Relaxed structures: P-6m2 LiPd(10-10) on I4/mmm TiAl3(001)

4 cells of LiPd(10-10) on 3 of TiAl3(001), with [1-210] along [110]; the film is strained by −1.9% and −2.2% in the plane and +1.8% along its normal. The learned potential PET-MAD placed the film on the substrate, for up to three pairs of terminations. DFT then relaxed up to 6 Å on each side of the interface, with the rest of the substrate held and the rest of the film rigid, and the same atoms of each slab alone.

The interface (27 Al, 20 Li, 20 Pd and 9 Ti atoms), relaxed in r2SCAN+rVV10:
76
Lattice="3.8156 3.8156 0 -7.6313 3.8156 0 0 0 38.4" pbc="T T F"
Al -3.818 3.811 7.64
Al -0.002 3.811 7.64
Al -3.818 7.626 7.64
Ti -1.91 1.902 7.745
Ti -5.726 5.718 7.745
Ti -1.91 5.718 7.745
Al -3.817 1.909 9.79
Al -0.001 1.909 9.79
Al -5.727 3.814 9.79
Al -1.912 3.814 9.79
Al 1.904 3.814 9.79
Al -3.817 5.724 9.79
Al -1.909 1.908 11.928
Al 1.907 1.908 11.928
Al -1.909 5.723 11.928
Ti 0 0 11.992
Ti -3.816 3.815 11.992
Ti 0 3.815 11.992
Al -0.007 1.913 14.096
Al -5.718 3.811 14.097
Al -1.909 3.815 14.116
Al 1.899 3.82 14.097
Al -3.813 5.718 14.097
Al -0.002 5.723 14.116
Ti 1.905 1.907 16.212
Al -3.808 3.804 16.233
Al -0.013 3.826 16.233
Al 3.813 3.815 16.155
Ti -1.926 1.923 16.259
Ti -1.895 5.707 16.259
Al 0.028 1.896 18.2
Al -5.74 3.845 18.198
Al 1.918 3.785 18.198
Al -3.85 5.735 18.199
Al -1.912 3.814 18.465
Al -0.004 5.722 18.462
Pd -1.675 1.67 19.987
Pd -2.148 5.956 19.988
Pd 0.249 3.564 20.075
Pd -4.076 4.067 20.076
Li 0.912 0.914 20.762
Li 2.857 2.862 20.762
Li -1.915 3.812 21.278
Li -0.004 5.723 21.277
Pd -0.459 2.36 22.544
Pd -5.276 3.357 22.544
Pd 1.456 4.279 22.543
Pd -3.361 5.276 22.544
Li 1.902 1.907 23.359
Li 3.809 3.814 23.395
Li -2.861 2.859 23.503
Li -0.962 4.775 23.5
Pd -1.426 1.429 24.985
Pd 0.487 3.332 24.957
Pd -4.306 4.307 24.957
Pd -2.393 6.209 24.985
Li 0.951 0.957 25.857
Li -3.818 1.911 25.857
Li 2.859 2.865 25.857
Li -1.91 3.819 25.857
Pd -0.477 2.387 27.407
Pd -5.246 3.341 27.407
Pd 1.431 4.295 27.407
Pd -3.338 5.249 27.407
Li 0.005 0.007 28.308
Li 1.913 1.915 28.308
Li -2.857 2.869 28.308
Li -0.949 4.777 28.308
Pd -1.436 1.426 29.81
Pd 0.472 3.334 29.81
Pd -4.298 4.288 29.81
Pd -2.39 6.196 29.81
Li 0.946 0.949 30.833
Li 2.854 2.857 30.833
Li -1.915 3.811 30.833
Li -0.008 5.719 30.833

The strained slab of P-6m2 LiPd(10-10) alone (20 Li and 20 Pd atoms), relaxed in r2SCAN+rVV10:
40
Lattice="3.8156 3.8156 0 -7.6313 3.8156 0 0 0 24" pbc="T T F"
Pd -1.438 1.439 6.712
Pd 0.47 3.347 6.712
Pd -4.298 4.299 6.712
Pd -2.39 6.207 6.712
Li 0.948 0.961 7.235
Li -3.822 1.915 7.244
Li 2.855 2.868 7.234
Li -1.914 3.823 7.244
Pd -0.482 2.392 9.054
Pd -5.251 3.345 9.054
Pd 1.426 4.3 9.054
Pd -3.343 5.253 9.054
Li -0.005 0.007 9.787
Li 1.902 1.915 9.788
Li -2.867 2.868 9.796
Li -0.959 4.776 9.796
Pd -1.433 1.437 11.432
Pd 0.474 3.345 11.432
Pd -4.295 4.299 11.432
Pd -2.388 6.207 11.432
Li 0.951 0.96 12.281
Li -3.819 1.914 12.281
Li 2.859 2.867 12.281
Li -1.911 3.821 12.281
Pd -0.477 2.39 13.831
Pd -5.247 3.344 13.831
Pd 1.431 4.297 13.831
Pd -3.339 5.251 13.831
Li 0.004 0.009 14.732
Li 1.912 1.917 14.732
Li -2.857 2.871 14.732
Li -0.95 4.779 14.732
Pd -1.436 1.429 16.234
Pd 0.471 3.336 16.234
Pd -4.298 4.29 16.234
Pd -2.39 6.198 16.234
Li 0.946 0.952 17.257
Li 2.854 2.86 17.257
Li -1.916 3.813 17.257
Li -0.008 5.721 17.257

The interface (27 Al, 20 Li, 20 Pd and 9 Ti atoms), relaxed in r2SCAN+rVV10:
76
Lattice="3.8156 3.8156 0 -7.6313 3.8156 0 0 0 38.4" pbc="T T F"
Al -3.816 1.908 7.605
Al 0 1.908 7.605
Al -5.726 3.818 7.604
Al -1.91 3.818 7.604
Al 1.906 3.818 7.604
Al -3.816 5.724 7.605
Ti -3.815 3.814 9.644
Ti 0.001 3.814 9.644
Ti -3.815 7.63 9.644
Al -1.908 1.907 9.703
Al 1.907 1.907 9.703
Al -1.908 5.723 9.703
Al 0 1.907 11.79
Al -5.724 3.816 11.79
Al -1.909 3.816 11.79
Al 1.907 3.816 11.79
Al -3.816 5.723 11.79
Al 0 5.723 11.79
Al -0.001 0 13.947
Ti -1.908 1.905 13.891
Ti 1.907 1.908 13.907
Al -3.819 3.82 13.93
Al 0.001 3.812 13.931
Ti -1.909 5.727 13.891
Al -3.817 1.909 16.005
Al 0.014 1.903 16.05
Al -1.909 3.817 16.007
Al -3.832 5.73 16.05
Al -5.731 3.837 16.054
Al 1.912 3.796 16.054
Al -1.911 1.913 18.115
Ti -3.81 3.806 18.115
Ti -0.01 3.829 18.115
Al -1.908 5.722 18.116
Ti -0.003 0.001 18.264
Al 1.905 1.909 18.506
Pd -0.314 2.222 20.129
Pd -5.416 3.503 20.134
Pd 1.596 4.137 20.134
Pd -3.507 5.419 20.129
Li -2.819 2.829 20.795
Li -0.995 4.819 20.794
Li 0 0.009 21.247
Li 1.907 1.915 21.223
Pd -1.452 1.447 22.616
Pd 0.448 3.363 22.588
Pd -4.28 4.272 22.589
Pd -2.38 6.188 22.616
Li -3.823 1.911 23.416
Li -1.915 3.819 23.416
Li 0.951 0.961 23.518
Li 2.85 2.861 23.516
Pd -0.492 2.396 25.018
Pd -5.246 3.335 25.018
Pd 1.412 4.3 25.018
Pd -3.342 5.239 25.018
Li 1.898 1.909 25.896
Li -2.871 2.863 25.896
Li 3.806 3.817 25.896
Li -0.964 4.771 25.896
Pd -1.438 1.431 27.446
Pd 0.47 3.339 27.446
Pd -4.3 4.293 27.446
Pd -2.392 6.201 27.446
Li 0.952 0.959 28.347
Li -3.818 1.913 28.347
Li 2.859 2.867 28.347
Li -1.91 3.821 28.347
Pd -0.489 2.378 29.849
Pd -5.259 3.332 29.849
Pd 1.419 4.286 29.849
Pd -3.351 5.24 29.849
Li 1.893 1.901 30.872
Li -2.877 2.855 30.872
Li 3.801 3.809 30.872
Li -0.969 4.763 30.872
